Relaxed crystal structures

AlNbN2 (P63/mmc), relaxed in r2SCAN:
{"group": "P6_3/mmc", "cell": {"a": 2.919, "c": 10.247}, "sites": [["Al", "2a", 0, 0, 0], ["Nb", "2d", "1/3", "2/3", 0.75], ["N", "4f", "1/3", "2/3", 0.1099]]}

MnAlN2 (I-42d), relaxed in r2SCAN:
{"group": "I-42d", "cell": {"a": 4.495, "c": 8.637}, "sites": [["Mn", "4a", 0, 0, 0], ["Al", "4b", 0, 0, 0.5], ["N", "8d", 0.2645, 0.25, 0.125]]}

FeAlN2 (I-42d), relaxed in r2SCAN:
{"group": "I-42d", "cell": {"a": 4.432, "c": 8.791}, "sites": [["Fe", "4a", 0, 0, 0], ["Al", "4b", 0, 0, 0.5], ["N", "8d", 0.261, 0.25, 0.125]]}

FeAlN2 (Pna21), relaxed in r2SCAN:
{"group": "Pna2_1", "cell": {"a": 5.429, "b": 6.305, "c": 5.083}, "sites": [["Fe", "4a", 0.0834, 0.6254, 0], ["Al", "4a", 0.0824, 0.1252, -0.0007], ["N", "4a", 0.0791, 0.1192, 0.3726], ["N", "4a", 0.0885, 0.6316, 0.3832]]}
